Relaxed structures: amorphous SiO2/HfO2 with an oxide layer of 50% Nd and 50% Sm

Each slab has the added oxide between SiO2 below and HfO2 above. Learned potentials melted, quenched and relaxed it. DFT then relaxed only its middle, for up to 12 steps.

A slab (Hf24Nd4O108Si24Sm4), relaxed in r2SCAN:
164
Lattice="10.5 0 0 0 10.5 0 0 0 29" pbc="T T F"
O 8.038 7.598 5.046
O 1.297 8.131 5.132
O 9.515 9.741 5.069
O 1.614 5.299 5.249
O 1.598 0.231 5.296
O 8.597 4.931 5.432
O 2.584 2.646 5.546
O 6.602 9.758 5.525
Si 0.568 9.525 5.63
Si 8.099 9.102 5.676
O 4.185 0.449 6.007
O 0.085 3.268 6.044
Si 8.619 6.443 6.01
Si 1.216 6.733 5.973
Si 2.69 1.112 6.129
Si 1.607 3.85 6.054
O 10.165 6.702 6.412
Si 9.147 3.828 6.508
O 7.977 2.748 6.674
Si 5.559 10.349 6.665
O 2.138 6.81 7.308
O 8.351 9.051 7.288
O 0.426 9.484 7.256
O 6.371 1.012 7.412
O 7.773 6.522 7.383
O 2.039 4.202 7.572
O 2.243 1.185 7.698
O 9.152 0.88 7.874
Si 7.746 1.691 7.869
O 5.19 9.317 7.897
O 9.245 4.48 8.016
Si 9.56 9.828 8.044
Si 2.451 5.575 8.32
O 6.657 4.666 8.643
Si 8.066 5.465 8.564
O 4.051 5.562 8.566
Si 2.124 1.596 9.289
Si 4.921 8.51 9.303
O 7.63 2.065 9.449
Si 5.405 5.427 9.386
O 3.359 8.07 9.5
O 5.775 7.04 9.567
O 9.789 9.548 9.649
O 1.689 5.95 9.685
O 3.565 2.253 9.804
O 8.543 6.357 9.814
O 1.034 2.608 9.88
O 1.772 0.142 9.97
Si 2.304 7.29 10.425
O 5.496 9.407 10.46
O 5.003 4.447 10.61
Si 0.59 9.823 10.698
Si 4.525 2.923 10.937
O 1.181 8.296 10.949
Si 7.337 1.764 11.028
O 5.739 1.947 11.216
Sm 7.354 8.564 11.224
Si 8.914 6.058 11.399
O 10.058 5.001 11.516
O 7.676 0.31 11.663
O 2.919 6.547 11.718
Sm 1.235 3.674 11.77
O 8.036 2.933 11.924
O 7.405 5.99 12.045
O 9.341 7.499 12.035
O 0.228 10.266 12.189
O 3.677 3.111 12.332
O 10.304 3.038 13.309
Si 2.887 6.567 13.346
Si 8.668 3.19 13.418
O 6.897 8.333 13.394
Nd 0.273 8.307 13.536
O 4.342 5.914 13.651
Si 3.794 2.391 13.881
O 2.789 8.094 13.937
Nd 6.889 0.164 14.033
O 4.924 1.292 14.022
O 2.26 1.975 14.044
O 1.552 5.862 13.996
Hf 7.417 6.45 14.038
O 8.271 4.592 14.094
O 8.35 1.917 14.384
Sm 0.204 1.295 14.681
O 9.534 9.823 14.706
O 4.168 3.646 14.935
Si 4.534 5.206 15.108
O 8.951 7.158 15.129
O 6.034 5.733 15.529
Hf 2.906 7.991 16.002
O 3.387 5.958 16.055
O 1.062 8.822 16.114
O 7.308 9.722 16.125
Nd 1.148 4.822 16.297
O 0.578 2.692 16.375
Hf 9.078 8.803 16.36
O 4.57 8.855 16.36
Hf 6.029 9.252 17.616
O 5.134 3.894 17.811
Sm 6.564 5.618 17.847
O 9.576 10.328 17.779
O 5.689 0.682 17.944
O 2.538 3.833 17.87
O 7.445 7.768 17.895
O 7.814 3.768 18.029
O 2.44 7.668 17.966
O 10.025 7.677 18.01
O 1.851 0.482 18.087
Hf 1.167 2.421 18.337
Hf 0.996 9.145 18.403
Hf 6.276 2.462 18.512
O 0.052 4.395 18.459
O 4.876 8.842 19.206
O 4.909 5.925 19.346
Nd 3.774 0.481 19.481
Hf 3.712 4.13 19.486
O 10.147 2.083 19.616
Hf 9.062 3.896 19.574
Hf 8.756 7.737 19.567
Hf 9.042 0.391 19.674
Hf 3.545 7.384 19.669
O 4.962 2.511 19.939
O 8.075 5.789 19.889
O 7.673 2.109 20.026
O 2.363 2.429 20.043
O 10.204 9.252 20.032
O 7.603 9.389 19.989
O 2.443 5.703 20.139
O 2.319 9.126 20.076
O 3.576 0.512 21.74
O 8.827 0.512 21.744
O 3.574 4.012 21.742
O 8.826 4.012 21.746
O 3.577 7.512 21.739
O 8.828 7.511 21.744
O 1.048 0.512 21.932
O 6.298 0.512 21.936
O 1.046 4.013 21.937
O 6.296 4.01 21.936
O 1.047 7.513 21.936
O 6.301 7.511 21.935
Hf 2.162 2.263 22.223
Hf 7.414 2.262 22.229
Hf 2.162 5.764 22.223
Hf 7.413 5.76 22.227
Hf 2.164 9.262 22.221
Hf 7.415 9.262 22.226
Hf 4.827 0.51 23.326
Hf 10.079 0.511 23.327
Hf 4.825 4.01 23.327
Hf 10.076 4.011 23.33
Hf 4.827 7.511 23.323
Hf 10.077 7.512 23.329
O 0.725 2.26 23.75
O 3.531 2.264 23.698
O 8.783 2.264 23.703
O 3.53 5.766 23.697
O 5.971 5.76 23.748
O 8.781 5.763 23.702
O 0.725 9.262 23.749
O 3.532 9.265 23.696
O 5.973 9.26 23.749
O 8.782 9.264 23.701
O 5.973 2.261 23.753
O 0.724 5.762 23.751

A slab (Hf24Nd4O108Si24Sm4), relaxed in r2SCAN:
164
Lattice="10.5 0 0 0 10.5 0 0 0 29" pbc="T T F"
O 6.117 7.909 5.112
O 3.55 8.438 5.05
O 0.806 8.001 5.245
O 8.722 7.001 5.283
O 2.307 5.9 5.491
O 5.354 0.035 5.709
Si 2.321 7.546 5.672
Si 4.986 8.916 5.737
O 6.654 5.325 5.752
Si 7.18 6.887 5.842
O 6.625 2.439 6.114
Si 10.06 7.42 6.149
Si 6.469 0.862 6.634
O 7.717 10.283 6.578
O 0.992 3.598 6.685
Si 6.401 3.985 6.695
Si 1.484 5.181 6.74
O 0.138 6.085 6.909
O 9.618 8.591 7.2
O 4.889 4.062 7.264
O 7.299 7.582 7.328
O 2.421 7.739 7.287
O 4.834 8.659 7.343
Si 8.091 9.01 7.565
O 7.447 4.266 7.894
Si 1.266 2.675 8.02
O 2.571 5.163 7.966
O 0.709 1.144 8.133
Si 3.432 8.661 8.137
O 2.777 10.134 8.13
O 2.889 2.609 8.211
O 6.251 1.048 8.259
Si 3.678 4.028 8.331
Si 1.504 0.058 9.037
O 7.869 9.588 9.054
O 0.795 3.508 9.288
Si 6.601 0.025 9.514
Si 7.635 4.238 9.533
O 0.475 9.402 9.477
O 3.141 8.037 9.599
O 5.397 9.411 9.766
O 4.024 4.409 9.878
O 8.863 3.247 10.067
O 8.039 5.693 10.17
O 6.37 3.7 10.284
O 2.092 0.64 10.435
O 5.318 6.745 10.493
Si 10.381 3.669 10.567
O 6.896 0.891 10.82
O 9.463 7.711 10.844
O 10.467 5.238 10.94
Si 4.339 5.542 10.999
Si 5.376 8.31 10.978
Si 10.455 8.971 10.97
Si 2.712 7.824 11.123
Si 9.179 6.189 11.211
O 2.857 6.221 11.425
O 1.33 8.362 11.674
Si 2.845 1.013 11.791
O 0.135 2.668 11.782
Sm 5.283 2.717 11.839
O 9.825 10.159 11.786
O 4.391 0.553 11.854
O 3.987 8.451 11.935
O 6.499 8.739 12.002
Sm 8.726 1.451 12.144
O 2.908 2.583 12.117
O 4.744 4.924 12.43
O 8.895 5.973 12.828
O 2.082 0.356 13.111
Hf 5.823 10.228 13.226
O 6.565 1.548 13.353
O 0.736 4.788 13.767
Sm 1.221 2.652 13.877
Nd 2.977 5.791 13.954
Si 9.937 5.688 14.103
O 9.404 2.3 14.223
O 7.055 9.27 14.43
O 0.174 7.051 14.543
Si 2.698 10.487 14.58
O 4.332 0.043 14.672
O 3.208 3.763 14.744
O 2.269 9.043 15.097
O 9.925 9.985 15.076
O 8.947 5.002 15.245
O 4.496 7 15.236
O 2.172 1.173 15.559
Nd 6.904 6.684 15.618
Hf 8.816 2.977 15.942
Hf 8.172 9.851 15.904
Hf 0.332 8.438 15.98
Nd 4.446 2.539 16.061
O 7.453 1.338 16.288
O 6.231 4.465 16.335
O 8.865 7.976 16.404
Hf 3.804 8.339 16.56
O 6.019 8.762 16.691
O 10.476 2.494 16.889
O 1.996 7.405 16.923
O 0.298 9.913 17.566
Hf 1.476 1.099 17.656
O 2.813 2.745 17.698
O 3.186 10.21 17.796
O 8.062 3.095 18
O 7.232 6.528 18.043
O 7.986 9.962 18.051
O 5.445 2.501 18.332
Hf 6.58 4.561 18.332
O 4.419 7.551 18.303
Hf 7.014 1.267 18.354
Hf 6.225 8.388 18.6
O 10.415 5.481 18.776
Nd 2.02 6.758 19.104
O 4.914 4.82 19.236
O 5.334 10.165 19.206
O 0.332 1.201 19.349
Hf 3.722 3.254 19.448
Sm 9.892 3.324 19.395
Hf 8.987 6.651 19.434
Hf 9.639 9.992 19.392
O 10.406 8.13 19.492
Si 3.659 10.157 19.493
O 3.055 1.18 19.875
O 8.153 1.265 19.931
O 2.356 4.604 19.946
O 7.993 4.868 19.935
O 2.786 8.823 19.939
O 7.817 8.35 19.96
O 3.969 3.116 21.587
O 9.218 3.113 21.585
O 3.97 6.604 21.585
O 9.218 6.61 21.584
O 3.972 10.105 21.581
O 9.225 10.107 21.584
O 1.439 3.108 21.776
O 6.69 3.11 21.779
O 1.44 6.607 21.776
O 6.691 6.608 21.781
O 1.445 10.108 21.783
O 6.695 10.106 21.773
Hf 2.556 1.36 22.066
Hf 7.808 1.36 22.061
Hf 2.559 4.859 22.067
Hf 7.808 4.859 22.067
Hf 2.559 8.357 22.063
Hf 7.811 8.357 22.067
Hf 5.221 3.108 23.172
Hf 10.47 3.108 23.17
Hf 5.222 6.606 23.173
Hf 10.473 6.607 23.17
Hf 5.224 10.105 23.165
Hf 10.472 10.107 23.172
O 3.925 1.36 23.536
O 9.172 1.362 23.538
O 3.926 4.865 23.546
O 9.177 4.865 23.543
O 3.928 8.358 23.535
O 9.179 8.36 23.542
O 1.115 1.36 23.595
O 6.366 1.355 23.586
O 1.119 4.856 23.593
O 6.37 4.855 23.597
O 1.121 8.355 23.593
O 6.371 8.36 23.593

A slab (Hf24Nd4O108Si24Sm4), relaxed in r2SCAN:
164
Lattice="10.5 0 0 0 10.5 0 0 0 29" pbc="T T F"
O 10.174 3.996 5.016
O 0.719 6.55 5.084
O 10.313 9.225 5.177
O 7.575 3.194 5.318
O 9.475 1.37 5.408
O 2.319 4.42 5.395
O 6.128 1.006 5.494
Si 0.816 5 5.649
Si 9.132 2.937 5.725
O 4.923 3.544 5.669
Si 0.765 8.012 5.788
O 2.261 8.677 5.848
O 4.152 6.164 5.937
Si 6.217 2.586 5.995
Si 10.264 0.127 6.061
O 5.412 8.695 6.071
O 3.888 0.28 6.248
Si 3.755 4.588 6.168
O 1.303 0.606 6.277
Si 5.433 10.312 6.389
Si 2.505 10.096 6.65
Si 4.936 7.294 6.814
O 0.504 5.069 7.247
O 9.269 3.171 7.329
O 6.242 6.45 7.261
O 0.287 7.834 7.332
O 9.679 10.195 7.524
O 6.409 2.52 7.621
O 3.454 4.271 7.731
O 8.171 8.088 7.682
O 6.099 10.469 7.871
Si 9.75 4.507 8.114
O 4.032 7.667 8.118
Si 9.619 8.668 8.082
O 8.523 5.543 8.24
O 2.544 9.824 8.242
Si 7.463 6.754 8.253
Si 6.594 1.3 8.682
Si 3.231 8.658 9.121
O 2.02 2.772 9.239
Si 3.037 4.033 9.238
O 7.989 1.575 9.371
O 10.187 3.986 9.613
O 9.977 8.445 9.64
O 6.896 7.071 9.715
O 5.4 1.35 9.82
O 2.305 5.273 9.94
O 2.068 7.834 9.866
O 10.459 1.342 10.034
Si 0.686 2.784 10.161
O 4.327 3.758 10.195
O 4.186 9.166 10.338
Si 8.938 1.052 10.566
O 8.445 10.032 10.773
Si 4.843 2.355 10.93
Si 2.259 6.582 10.87
Si 9.47 8.824 11.139
Si 7.116 7.109 11.316
O 3.835 6.808 11.502
O 1.143 3.103 11.688
O 8.616 7.562 11.702
Si 4.463 8.375 11.742
O 3.547 1.97 11.86
O 6.008 2.92 11.861
O 6.857 5.65 11.889
O 8.838 1.776 11.978
O 6.05 8.156 11.958
O 1.263 6.587 12.082
O 10.453 9.364 12.283
Nd 8.076 3.794 12.682
Nd 4.839 4.779 12.695
Si 2.269 2.554 12.773
O 3.789 8.963 13.059
Sm 1.638 8.318 13.525
O 1.576 1.434 13.69
O 2.839 3.808 13.685
Sm 9.698 0.551 13.965
O 6.381 4.131 14.123
O 7.565 10.433 14.322
O 9.32 2.895 14.352
O 4.468 1.014 14.999
O 0.706 9.614 15.134
Hf 5.88 10.097 15.173
O 1.688 6.978 15.286
Nd 2.283 0.814 15.834
Sm 5.893 2.811 15.799
Sm 2.304 5.003 15.838
Si 9.474 2.971 15.968
O 5.478 8.397 16.117
O 10.247 1.512 16.246
O 0.07 4.176 16.321
O 4.547 4.532 16.419
O 7.995 3.154 16.607
O 6.327 0.671 16.782
Nd 0.427 8.101 17.105
O 2.009 2.42 17.657
O 1.504 10.069 17.74
O 1.457 6.009 17.779
Hf 5.094 8.093 18.017
O 3.966 9.87 18.013
O 9.379 9.88 18.041
O 9.318 6.288 18.053
O 3.878 6.443 18.05
O 4.76 2.692 18.248
Hf 0.131 0.985 18.321
Hf 0.045 4.7 18.345
Hf 5.177 4.828 18.335
Hf 5.41 0.768 18.548
O 9.753 2.822 18.453
O 6.397 6.588 18.487
O 6.393 9.344 18.94
O 6.927 4.309 19.275
O 1.457 8.061 19.437
Hf 2.812 2.711 19.483
O 6.99 1.228 19.632
Hf 8.052 6.244 19.563
Hf 2.555 6.367 19.583
Hf 2.594 9.759 19.576
Hf 8.179 9.851 19.617
Hf 8.174 2.824 19.676
O 1.564 4.411 19.7
O 1.543 1.072 19.835
O 4.051 4.609 19.996
O 4.036 0.986 20.108
O 9.402 0.992 20.115
O 9.306 4.655 20.124
O 8.882 8.023 20.122
O 3.971 8.077 20.052
O 2.839 2.813 21.74
O 8.089 2.815 21.744
O 2.83 6.299 21.743
O 8.08 6.299 21.745
O 2.837 9.802 21.742
O 8.089 9.802 21.743
O 0.113 2.804 21.935
O 5.364 2.808 21.937
O 0.107 6.301 21.939
O 5.356 6.307 21.944
O 0.113 9.799 21.931
O 5.359 9.804 21.938
Hf 4.248 1.057 22.226
Hf 9.5 1.051 22.225
Hf 4.243 4.555 22.23
Hf 9.49 4.551 22.23
Hf 9.495 8.05 22.227
Hf 4.243 8.054 22.23
Hf 1.58 2.804 23.322
Hf 6.831 2.807 23.327
Hf 1.575 6.299 23.326
Hf 6.827 6.304 23.33
Hf 1.579 9.8 23.322
Hf 6.829 9.804 23.324
O 0.432 1.05 23.75
O 2.871 1.056 23.691
O 8.123 1.056 23.691
O 2.867 4.553 23.701
O 8.117 4.555 23.706
O 2.867 8.052 23.697
O 8.119 8.052 23.695
O 5.683 1.055 23.753
O 0.425 4.551 23.756
O 5.676 4.555 23.759
O 0.428 8.052 23.755
O 5.678 8.059 23.76

A slab (Hf24Nd4O108Si24Sm4), relaxed in r2SCAN:
164
Lattice="10.5 0 0 0 10.5 0 0 0 30" pbc="T T F"
O 3.506 0.895 5.468
O 6.03 0.002 5.595
O 0.724 1.404 5.618
O 8.492 1.073 5.696
O 3.828 8.836 5.907
Si 4.524 10.298 6.131
Si 2.151 1.126 6.351
Si 7.138 0.727 6.54
Si 9.848 1.529 6.475
O 7.426 4.479 6.524
O 1.508 7.546 6.468
O 4.62 3.964 6.58
O 1.972 4.996 6.677
O 9.909 5.659 6.758
O 9.697 3.078 6.882
Si 2.565 8.672 6.951
O 6.497 2.115 7.111
Si 0.924 6.165 7.142
O 1.912 10.171 7.072
O 2.488 2.455 7.246
Si 6.124 3.7 7.183
Si 3.104 3.962 7.247
Si 8.919 4.444 7.23
O 7.571 10.186 7.724
O 4.598 0.019 7.769
O 9.974 0.565 7.788
O 3.237 8.404 8.425
Si 8.942 10.105 8.606
O 6.092 4.233 8.726
O 3.309 4.565 8.712
O 0.801 6.593 8.711
O 8.658 4.427 8.848
O 9.435 8.549 8.841
Si 4.135 9.627 9.054
Si 4.656 3.984 9.521
O 4.391 2.385 9.632
Si 10.421 7.577 9.696
O 5.387 9.014 9.846
O 3.279 0.082 10.038
O 8.993 0.291 10.053
Si 8.607 3.991 10.408
O 1.826 2.241 10.529
Si 3.324 1.589 10.622
O 9.45 6.72 10.671
O 0.777 8.465 10.706
O 7.739 2.592 10.759
O 10.103 3.66 10.905
O 4.929 4.529 10.992
Si 8.191 1.028 11.21
O 6.768 0.229 11.27
O 7.761 5.081 11.328
O 7.124 7.899 11.26
Si 6.129 9.211 11.255
Si 1.1 3.35 11.471
Si 8.149 6.67 11.611
O 3.122 7.947 11.61
O 1.957 4.658 11.709
O 3.945 1.775 12.09
Si 1.681 8.43 12.068
Nd 3.659 5.945 12.245
Nd 5.801 2.824 12.465
O 8.875 1.068 12.626
O 5.187 9.28 12.555
O 1.514 9.809 12.842
O 0.914 2.626 12.966
O 1.107 7.209 13.124
O 8.335 6.829 13.213
O 5.21 4.674 13.756
Nd 0.022 0.362 13.998
Si 5.506 9.703 14.101
O 5.961 0.808 14.244
Si 1.182 3.355 14.402
O 0.596 4.87 14.387
Si 8.165 7.914 14.43
O 6.83 8.797 14.375
Si 1.323 6.328 14.461
O 9.43 8.914 14.525
O 2.965 6.149 14.584
O 2.699 3.361 14.904
O 4.329 9.271 15.084
O 8.065 3.126 15.346
O 0.395 2.344 15.406
Hf 4.184 4.547 15.394
O 8.161 7.102 15.837
Hf 6.71 1.716 15.919
O 1.004 6.979 15.913
O 5.497 3.283 16.166
Sm 3.016 8.166 16.408
O 1.283 9.719 16.546
Nd 7.356 5.057 16.551
O 8.623 0.705 16.661
Hf 9.485 2.693 16.829
O 4.643 5.958 16.827
Sm 9.922 8.46 16.777
O 5.975 0.49 17.244
O 9.54 4.644 17.207
O 7.626 2.606 17.938
O 0.171 2.456 18.464
O 2.965 4.097 18.491
Sm 0.87 5.255 18.468
O 3.326 9.249 18.469
Sm 1.423 0.285 18.58
Hf 7.865 0.405 18.652
O 6.438 4.873 18.654
O 0.068 7.302 18.664
O 9.717 9.811 18.692
Hf 4.484 5.441 18.805
O 6.636 9.197 18.753
Hf 4.895 0.116 18.858
O 3.399 1.45 18.906
O 2.736 6.693 18.876
O 6.097 1.404 19.706
Hf 6.934 3.267 19.815
O 4.981 6.991 20.048
O 8.538 1.637 20.085
O 8.327 7.093 20.12
Hf 2.934 2.956 20.163
Hf 3.205 8.143 20.178
Hf 9.864 8.374 20.174
Hf 6.705 8.069 20.39
Hf 10.162 2.593 20.511
O 4.786 3.995 20.484
O 1.245 4.249 20.548
O 1.381 9.134 20.515
O 1.405 1.641 20.556
O 8.561 4.125 20.619
O 4.772 9.498 20.641
O 8.242 9.592 20.691
O 3.109 0.808 22.244
O 6.612 0.809 22.246
O 10.114 0.81 22.24
O 3.1 6.059 22.236
O 6.605 6.058 22.232
O 10.115 6.059 22.236
O 3.112 3.532 22.437
O 6.616 3.533 22.434
O 10.114 3.532 22.439
O 3.108 8.783 22.437
O 6.609 8.783 22.428
O 10.108 8.784 22.431
Hf 1.363 4.65 22.724
Hf 4.862 4.649 22.718
Hf 8.366 4.647 22.721
Hf 1.358 9.9 22.725
Hf 4.859 9.9 22.728
Hf 8.36 9.9 22.724
Hf 3.113 2.063 23.828
Hf 6.615 2.066 23.828
Hf 10.114 2.061 23.828
Hf 3.106 7.311 23.822
Hf 6.607 7.313 23.817
Hf 10.108 7.314 23.821
O 1.361 0.769 24.2
O 4.862 0.77 24.201
O 8.367 0.77 24.198
O 4.866 3.212 24.247
O 1.359 6.02 24.198
O 4.855 6.019 24.187
O 8.359 6.022 24.188
O 4.86 8.46 24.25
O 8.355 8.462 24.248
O 1.365 3.212 24.255
O 8.363 3.213 24.254
O 1.355 8.463 24.251

A slab (Hf24Nd4O108Si24Sm4), relaxed in r2SCAN:
164
Lattice="10.5 0 0 0 10.5 0 0 0 29" pbc="T T F"
O 4.682 3.587 5.048
O 3.889 1.062 5.132
O 5.248 6.187 5.126
O 7.399 4.626 5.16
O 4.439 8.883 5.222
O 2.062 2.992 5.485
Si 5.783 4.693 5.543
O 0.279 1.008 5.565
O 9.86 3.636 5.736
Si 3.622 2.554 5.771
O 8.658 9.953 5.821
O 9.553 6.292 5.894
Si 5.192 7.603 5.92
Si 4.602 10.347 5.929
O 6.201 0.14 6.097
Si 0.587 2.57 6.057
Si 8.778 4.847 6.06
O 6.732 8.081 6.197
O 0.325 8.695 6.332
Si 10.162 10.208 6.362
Si 7.301 9.563 6.6
Si 10.303 7.266 6.986
O 5.727 4.439 7.136
O 4.367 7.405 7.291
O 3.867 2.398 7.391
O 4.069 10.345 7.475
O 8.222 4.952 7.607
O 1.017 6.368 7.602
O 0.714 2.523 7.672
O 10.142 0.188 7.916
O 9.318 7.638 8.23
O 7.586 9.566 8.202
Si 6.739 4.906 8.293
Si 4.22 1.172 8.417
Si 10.347 1.604 8.683
Si 4.479 6.776 8.764
O 3.266 5.768 8.946
O 6.059 6.233 8.902
O 8.901 2.252 9.053
Si 1.63 5.938 9.116
Si 8.303 8.467 9.081
O 5.635 1.344 9.163
O 6.852 3.877 9.52
O 3.171 0.842 9.639
O 1.077 4.553 9.641
O 4.544 8.007 9.781
O 0.598 1.466 10.079
Si 8.032 2.996 10.236
O 1.389 7.125 10.246
O 8.018 8.086 10.513
Si 5.96 0.979 10.74
O 6.081 9.883 10.895
O 7.269 1.827 11.101
Si 3.338 0.459 11.223
O 8.833 4.006 11.169
Si 5.037 8.622 11.206
Si 0.402 0.829 11.546
O 10.131 9.93 11.524
O 3.672 9.446 11.632
O 4.632 1.408 11.669
Sm 0.659 3.952 11.713
Sm 8.041 6.23 11.836
Si 1.24 6.84 11.889
O 1.987 0.806 12.043
O 10.335 6.004 12.058
O 5.538 7.518 12.222
O 10.241 1.895 12.519
O 2.39 5.898 12.482
O 1.035 8.192 12.775
Si 10.171 9.083 12.954
O 8.856 8.221 13.198
O 1.741 3.206 13.691
O 7.583 5.976 13.814
O 5.171 4.534 13.957
O 0.079 10.116 14.136
Nd 4.275 6.616 14.169
Nd 4.132 2.647 14.295
Hf 0.8 1.575 14.427
Hf 7.891 7.623 15.023
O 5.296 0.833 15.115
O 3.926 8.862 15.076
O 6.56 9.059 15.126
O 2.277 0.896 15.54
Sm 7.325 4.389 15.459
Sm 1.002 4.777 15.471
Si 5.159 9.769 15.601
O 9.362 5.56 15.748
O 2.231 6.658 15.653
O 10.382 2.539 15.768
Nd 1.377 8.824 15.863
O 6.397 6.508 16.048
O 2.984 3.752 16.104
O 9.424 8.03 16.173
O 5.507 3.212 16.264
O 7.92 2.273 16.378
Si 4.205 3.63 17.159
Hf 6.268 1.439 17.265
O 5.177 10.094 17.253
O 0.405 0.059 17.494
Hf 9.523 1.602 17.509
Hf 2.357 1.044 17.644
Hf 9.47 6.422 17.631
O 7.775 5.004 17.721
O 0.632 5.143 17.668
O 2.63 9.427 17.685
O 7.94 0.26 17.831
O 4.5 5.064 17.796
O 4.015 2.192 17.921
Hf 6.157 6.353 18.127
O 1.125 2.453 18.204
O 0.458 7.739 18.221
Nd 2.642 6.561 18.258
O 7.821 7.629 18.503
O 4.787 7.68 18.544
O 6.489 2.505 18.88
O 9.327 2.735 19.12
Hf 0.956 9.317 19.337
Hf 4.131 9.365 19.308
Hf 7.775 9.451 19.336
Hf 0.623 4.02 19.398
Hf 7.672 3.915 19.46
O 2.5 0.303 19.7
O 2.264 5.065 19.834
O 9.505 5.299 19.754
O 5.98 10.211 19.821
O 6.276 5.389 19.86
O 2.545 8.164 19.885
O 9.577 10.155 19.85
O 0.75 4.039 21.497
O 4.248 4.039 21.496
O 7.744 4.041 21.499
O 0.759 9.29 21.493
O 4.26 9.289 21.497
O 7.755 9.291 21.494
O 0.752 1.319 21.687
O 4.253 1.317 21.694
O 7.752 1.321 21.69
O 0.753 6.568 21.691
O 4.255 6.568 21.693
O 7.754 6.569 21.692
Hf 2.502 0.205 21.977
Hf 6.003 0.204 21.98
Hf 9.502 0.206 21.972
Hf 2.503 5.455 21.977
Hf 6.002 5.454 21.981
Hf 9.502 5.455 21.979
Hf 0.75 2.79 23.08
Hf 4.249 2.792 23.082
Hf 7.749 2.791 23.084
Hf 0.756 8.043 23.079
Hf 4.257 8.042 23.083
Hf 7.756 8.042 23.08
O 9.505 9.338 23.446
O 2.497 1.647 23.502
O 6.001 1.644 23.508
O 9.502 1.643 23.504
O 2.498 4.09 23.454
O 5.993 4.087 23.457
O 9.495 4.086 23.453
O 2.505 6.898 23.502
O 6.007 6.894 23.508
O 9.506 6.896 23.507
O 2.507 9.341 23.454
O 6.008 9.338 23.456

A slab (Hf24Nd4O108Si24Sm4), relaxed in r2SCAN:
164
Lattice="10.5 0 0 0 10.5 0 0 0 29" pbc="T T F"
O 6.951 3.549 5.036
O 6.337 0.711 5.106
O 4.456 2.57 5.407
O 8.089 6.135 5.362
O 9.718 8.455 5.419
Si 6.037 2.273 5.548
O 7.079 8.586 5.588
O 1.895 8.942 5.571
O 0.237 0.528 5.713
O 2.039 2.406 6.043
Si 7.242 4.876 6.009
Si 8.378 7.651 5.954
Si 0.393 9.435 6.012
Si 6.135 9.835 6.028
O 3.613 6.975 6.098
O 4.548 9.423 6.078
O 5.799 5.492 6.402
Si 3.227 8.515 6.426
O 9.952 2.892 6.534
Si 0.662 1.818 6.619
Si 3.451 2.865 6.663
O 3.433 4.455 6.945
Si 4.321 5.8 6.968
O 6.229 2.314 7.146
O 8.01 4.345 7.353
O 8.595 7.397 7.542
O 6.647 10.227 7.525
O 0.296 9.447 7.625
Si 8.977 3.139 7.817
O 2.76 8.645 7.999
Si 6.831 1.205 8.146
O 3.767 2.085 8.08
O 0.946 1.65 8.23
O 8.358 1.677 8.248
O 4.397 6.359 8.465
Si 1.286 8.733 8.687
O 0.512 7.299 8.864
Si 9.328 7.518 8.998
O 9.887 3.508 9.1
O 5.926 1.168 9.452
Si 4.503 1.929 9.522
Si 0.473 2.389 9.57
O 8.938 8.932 9.731
O 8.741 6.367 9.95
Si 4.006 6.235 10.048
O 1.413 9.569 10.044
O 5.002 3.352 10.124
O 2.685 5.303 10.125
O 1.66 3.061 10.41
O 3.637 0.982 10.502
O 10.359 1.245 10.516
O 7.669 4.2 10.659
O 5.37 5.71 10.821
O 3.574 7.518 10.93
Si 6.058 4.244 11.005
Si 1.622 4.545 11.09
O 0.053 4.962 11.059
Si 8.939 5.234 11.079
Si 0.621 10.468 11.103
Si 8.442 9.456 11.236
O 7.707 0.364 11.349
O 10.004 9.653 11.946
Si 3.429 0.46 12.022
O 7.579 8.344 11.967
O 1.761 0.445 12.196
O 3.873 9.466 12.465
O 5.957 3.802 12.555
O 2.05 4.65 12.628
Si 3.453 7.868 12.551
O 8.739 5.545 12.658
O 4.216 1.404 13.049
Nd 6.803 1.587 12.98
O 1.992 7.676 13.258
O 4.559 7.011 13.413
Nd 7.183 6.936 13.545
Sm 4.043 4.654 13.776
O 8.654 1.058 14.178
Sm 0.463 5.99 14.183
Nd 0.537 10.078 14.223
O 9.383 7.905 14.286
Sm 3.705 0.877 15.306
O 2.502 5.394 15.287
O 1.499 1.539 15.403
O 6.107 1.515 15.354
O 3.922 3.137 15.429
O 5.824 5.016 15.381
O 2.467 9.527 15.418
O 0.185 4.337 15.901
O 7.538 6.816 15.944
Hf 8.072 0.906 16.018
Sm 2.939 7.496 16.129
Hf 8.942 8.307 16.193
O 7.393 9.569 16.206
O 9.934 10.089 16.156
O 0.428 7.184 16.251
O 7.853 3.06 16.459
Si 6.19 6.131 16.529
Hf 5.779 3.182 16.642
Hf 2.229 3.733 16.631
O 5.007 7.139 16.832
Hf 9.581 3.637 17.395
O 3.074 1.637 17.479
Nd 1.063 0.474 17.589
O 4.152 4.043 17.74
O 9.23 1.425 17.783
O 6.617 5.163 17.797
O 0.838 2.894 17.974
O 1.94 8.479 18.046
O 2.102 5.495 18.064
O 5.724 1.913 18.226
Hf 0.499 6.721 18.212
O 9.381 8.224 18.262
O 9.408 5.445 18.38
Hf 3.986 1.894 19.193
Hf 3.811 5.052 19.447
O 8.574 3.366 19.555
Hf 7.53 5.088 19.566
O 3.255 0.034 19.663
Hf 8.861 1.384 19.714
O 3.886 7.08 19.739
Hf 2.708 8.597 19.846
Hf 8.523 8.696 19.927
O 7.55 10.408 19.889
O 10.456 0.137 19.975
O 2.939 3.429 20.058
O 5.777 4.097 20.051
O 7.399 7.082 20.068
O 0.88 7.349 20.117
O 4.429 1.861 21.665
O 9.681 1.861 21.659
O 4.43 5.361 21.666
O 9.681 5.362 21.66
O 4.431 8.86 21.665
O 9.681 8.86 21.661
O 1.708 1.856 21.861
O 6.956 1.856 21.861
O 1.708 5.356 21.859
O 6.957 5.357 21.86
O 1.709 8.856 21.857
O 6.959 8.855 21.861
Hf 0.596 0.106 22.144
Hf 5.845 0.105 22.15
Hf 0.596 3.606 22.144
Hf 5.844 3.606 22.149
Hf 0.596 7.106 22.143
Hf 5.845 7.106 22.149
Hf 8.433 1.855 23.245
Hf 3.18 5.355 23.249
Hf 8.432 5.356 23.246
Hf 3.18 8.854 23.248
Hf 8.433 8.854 23.247
Hf 3.181 1.855 23.25
O 4.476 0.108 23.622
O 9.728 0.11 23.617
O 4.477 3.608 23.623
O 9.728 3.607 23.616
O 4.476 7.109 23.623
O 9.729 7.109 23.618
O 2.036 0.105 23.672
O 7.288 0.105 23.673
O 2.035 3.607 23.672
O 7.288 3.606 23.672
O 2.035 7.106 23.671
O 7.287 7.105 23.674
